Relaxed crystal structures

BaMg2(PO4)2 (P-3), relaxed in r2SCAN0:
{"group": "P-3", "cell": {"a": 5.316, "c": 8.028}, "sites": [["Ba", "1a", 0, 0, 0], ["Mg", "2d", "1/3", "2/3", 0.3099], ["P", "2d", "1/3", "2/3", 0.7305], ["O", "2d", "1/3", "2/3", 0.5435], ["O", "6g", 0.0342, 0.4393, 0.7977]]}

Ba3Mg8Sb(PO4)8 (P-1), relaxed in r2SCAN0:
{"group": "P-1", "cell": {"a": 8.041, "b": 10.179, "c": 10.302, "alpha": 119.13, "beta": 93.77, "gamma": 91.63}, "sites": [["Ba", "1a", 0, 0, 0], ["Ba", "1b", 0, 0, 0.5], ["Ba", "1c", 0, 0.5, 0], ["Mg", "2i", 0.3296, 0.8428, 0.1742], ["Mg", "2i", 0.3411, 0.3743, 0.2298], ["Mg", "2i", 0.3438, 0.3258, 0.7025], ["Mg", "2i", 0.3468, 0.852, 0.7029], ["Sb", "1g", 0, 0.5, 0.5], ["P", "2i", 0.2608, 0.1294, 0.3348], ["P", "2i", 0.2648, 0.6744, 0.8198], ["P", "2i", 0.2659, 0.6654, 0.3512], ["P", "2i", 0.2732, 0.2017, 0.8716], ["O", "2i", 0.1366, 0.9909, 0.2561], ["O", "2i", 0.1501, 0.5311, 0.3293], ["O", "2i", 0.1496, 0.6992, 0.7081], ["O", "2i", 0.1546, 0.2298, 0.7673], ["O", "2i", 0.221, 0.7034, 0.2285], ["O", "2i", 0.2249, 0.7873, 0.9766], ["O", "2i", 0.2272, 0.2354, 0.2744], ["O", "2i", 0.2372, 0.3107, 0.0312], ["O", "2i", 0.2442, 0.518, 0.7997], ["O", "2i", 0.2482, 0.201, 0.501], ["O", "2i", 0.255, 0.0402, 0.8434], ["O", "2i", 0.2551, 0.8029, 0.5024], ["O", "2i", 0.4313, 0.0611, 0.2934], ["O", "2i", 0.4387, 0.5992, 0.3314], ["O", "2i", 0.4388, 0.7148, 0.7894], ["O", "2i", 0.4476, 0.2402, 0.8385]]}

BaMg2(PO4)2 (P21/c), no spin, relaxed in r2SCAN0:
{"group": "P2_1/c", "cell": {"a": 7.938, "b": 5.001, "c": 9.285, "beta": 92.56}, "sites": [["Ba", "2a", 0, 0, 0], ["Mg", "4e", 0.3393, 0.0724, 0.7078], ["P", "4e", 0.2676, 0.5049, 0.8628], ["O", "4e", 0.1477, 0.157, 0.2636], ["O", "4e", 0.2246, 0.0508, 0.5184], ["O", "4e", 0.2555, 0.6963, 0.337], ["O", "4e", 0.4427, 0.1054, 0.3274]]}

KBa3Mg8(PO4)8 (P-1), relaxed in r2SCAN0:
{"group": "P-1", "cell": {"a": 7.986, "b": 10.663, "c": 10.664, "alpha": 60.25, "beta": 89.81, "gamma": 89.94}, "sites": [["K", "1a", 0, 0, 0], ["Ba", "1b", 0, 0, 0.5], ["Ba", "1c", 0, 0.5, 0], ["Ba", "1g", 0, 0.5, 0.5], ["Mg", "2i", 0.2894, 0.1593, 0.1698], ["Mg", "2i", 0.3031, 0.1775, 0.6699], ["Mg", "2i", 0.307, 0.6682, 0.1581], ["Mg", "2i", 0.3237, 0.6714, 0.6611], ["P", "2i", 0.2532, 0.3321, 0.3339], ["P", "2i", 0.2696, 0.3436, 0.8376], ["P", "2i", 0.2731, 0.8275, 0.3338], ["P", "2i", 0.2788, 0.8432, 0.8232], ["O", "2i", 0.1781, 0.2766, 0.238], ["O", "2i", 0.1877, 0.236, 0.4882], ["O", "2i", 0.1901, 0.2368, 0.9823], ["O", "2i", 0.1902, 0.4867, 0.2787], ["O", "2i", 0.1989, 0.9725, 0.3047], ["O", "2i", 0.2066, 0.3137, 0.7192], ["O", "2i", 0.2083, 0.791, 0.2217], ["O", "2i", 0.2092, 0.9869, 0.7951], ["O", "2i", 0.2134, 0.4959, 0.8007], ["O", "2i", 0.2145, 0.7099, 0.4841], ["O", "2i", 0.2174, 0.7192, 0.9673], ["O", "2i", 0.2291, 0.8165, 0.7007], ["O", "2i", 0.4412, 0.3285, 0.3293], ["O", "2i", 0.4579, 0.3331, 0.8453], ["O", "2i", 0.4621, 0.8371, 0.3313], ["O", "2i", 0.4697, 0.8466, 0.8349]]}

NaBa3Mg8(PO4)8 (P-1), relaxed in r2SCAN0:
{"group": "P-1", "cell": {"a": 7.945, "b": 10.618, "c": 10.619, "alpha": 119.7, "beta": 90.03, "gamma": 90.4}, "sites": [["Na", "1a", 0, 0, 0], ["Ba", "1b", 0, 0, 0.5], ["Ba", "1c", 0, 0.5, 0], ["Ba", "1g", 0, 0.5, 0.5], ["Mg", "2i", 0.2925, 0.8381, 0.1645], ["Mg", "2i", 0.3038, 0.33, 0.1725], ["Mg", "2i", 0.3083, 0.8378, 0.6714], ["Mg", "2i", 0.3142, 0.3381, 0.672], ["P", "2i", 0.2621, 0.6671, 0.3331], ["P", "2i", 0.2658, 0.1637, 0.3395], ["P", "2i", 0.2695, 0.6684, 0.8325], ["P", "2i", 0.2733, 0.1707, 0.8421], ["O", "2i", 0.1814, 0.0213, 0.2288], ["O", "2i", 0.1886, 0.773, 0.2886], ["O", "2i", 0.1951, 0.5143, 0.2274], ["O", "2i", 0.1991, 0.7112, 0.4859], ["O", "2i", 0.2002, 0.7826, 0.7995], ["O", "2i", 0.2021, 0.196, 0.9851], ["O", "2i", 0.2032, 0.6958, 0.9794], ["O", "2i", 0.206, 0.5178, 0.7161], ["O", "2i", 0.208, 0.1992, 0.4917], ["O", "2i", 0.2107, 0.2875, 0.3148], ["O", "2i", 0.215, 0.0257, 0.7157], ["O", "2i", 0.2208, 0.2929, 0.8148], ["O", "2i", 0.4509, 0.6711, 0.33], ["O", "2i", 0.4548, 0.1477, 0.3278], ["O", "2i", 0.4596, 0.6704, 0.8339], ["O", "2i", 0.4653, 0.1622, 0.8461]]}

Ba3Mg8Cd(PO4)8 (P-3), relaxed in r2SCAN0:
{"group": "P-3", "cell": {"a": 10.23, "c": 8.026}, "sites": [["Ba", "3e", 0.5, 0, 0], ["Mg", "2d", "1/3", "2/3", 0.2821], ["Mg", "6g", 0.1377, 0.3187, 0.6562], ["Cd", "1a", 0, 0, 0], ["P", "2d", "1/3", "2/3", 0.6977], ["P", "6g", 0.1565, 0.8389, 0.2494], ["O", "2d", "1/3", "2/3", 0.5101], ["O", "6g", 0.0036, 0.2936, 0.2389], ["O", "6g", 0.0161, 0.8157, 0.1554], ["O", "6g", 0.0963, 0.7905, 0.428], ["O", "6g", 0.2013, 0.517, 0.761], ["O", "6g", 0.2076, 0.7326, 0.1773]]}

Ba3Mg8V(PO4)8 (P-3), relaxed in r2SCAN0:
{"group": "P-3", "cell": {"a": 10.177, "c": 7.978}, "sites": [["Ba", "3e", 0.5, 0, 0], ["Mg", "2d", "1/3", "2/3", 0.2761], ["Mg", "6g", 0.1351, 0.3176, 0.6541], ["V", "1a", 0, 0, 0], ["P", "2d", "1/3", "2/3", 0.694], ["P", "6g", 0.1561, 0.3141, 0.2454], ["O", "2d", "1/3", "2/3", 0.5053], ["O", "6g", 0.0005, 0.7057, 0.76], ["O", "6g", 0.0193, 0.8264, 0.151], ["O", "6g", 0.0957, 0.7919, 0.4243], ["O", "6g", 0.1989, 0.5174, 0.7576], ["O", "6g", 0.2085, 0.7365, 0.1717]]}

Ba3YMg8(PO4)8 (P-3), relaxed in r2SCAN0:
{"group": "P-3", "cell": {"a": 10.229, "c": 7.997}, "sites": [["Ba", "3e", 0.5, 0, 0], ["Y", "1a", 0, 0, 0], ["Mg", "2d", "1/3", "2/3", 0.2762], ["Mg", "6g", 0.136, 0.3155, 0.6483], ["P", "2d", "1/3", "2/3", 0.6928], ["P", "6g", 0.1585, 0.8376, 0.245], ["O", "2d", "1/3", "2/3", 0.5043], ["O", "6g", 0.0027, 0.291, 0.2406], ["O", "6g", 0.0193, 0.8159, 0.1471], ["O", "6g", 0.0961, 0.7791, 0.4205], ["O", "6g", 0.2019, 0.5159, 0.7558], ["O", "6g", 0.2148, 0.7385, 0.1652]]}

Ba3BiMg8(PO4)8 (P-1), relaxed in r2SCAN0:
{"group": "P-1", "cell": {"a": 8.05, "b": 10.182, "c": 10.337, "alpha": 119.18, "beta": 93.88, "gamma": 91.13}, "sites": [["Ba", "1a", 0, 0, 0], ["Ba", "1b", 0, 0, 0.5], ["Ba", "1c", 0, 0.5, 0], ["Bi", "1g", 0, 0.5, 0.5], ["Mg", "2i", 0.3316, 0.8463, 0.1762], ["Mg", "2i", 0.3409, 0.3753, 0.2289], ["Mg", "2i", 0.3425, 0.3273, 0.7042], ["Mg", "2i", 0.3466, 0.8513, 0.7017], ["P", "2i", 0.2609, 0.1332, 0.338], ["P", "2i", 0.2665, 0.6783, 0.8225], ["P", "2i", 0.2671, 0.6667, 0.3492], ["P", "2i", 0.2723, 0.2015, 0.8711], ["O", "2i", 0.1371, 0.9958, 0.2574], ["O", "2i", 0.1515, 0.5323, 0.3241], ["O", "2i", 0.1516, 0.7066, 0.7136], ["O", "2i", 0.1533, 0.2318, 0.7686], ["O", "2i", 0.2227, 0.7075, 0.2288], ["O", "2i", 0.2284, 0.2429, 0.2818], ["O", "2i", 0.2283, 0.791, 0.9796], ["O", "2i", 0.2366, 0.3097, 0.0308], ["O", "2i", 0.2437, 0.5212, 0.8006], ["O", "2i", 0.2469, 0.2021, 0.5035], ["O", "2i", 0.2543, 0.0399, 0.8419], ["O", "2i", 0.2548, 0.8022, 0.5014], ["O", "2i", 0.4314, 0.0642, 0.2961], ["O", "2i", 0.44, 0.5999, 0.3295], ["O", "2i", 0.4404, 0.7156, 0.7909], ["O", "2i", 0.446, 0.2391, 0.8377]]}
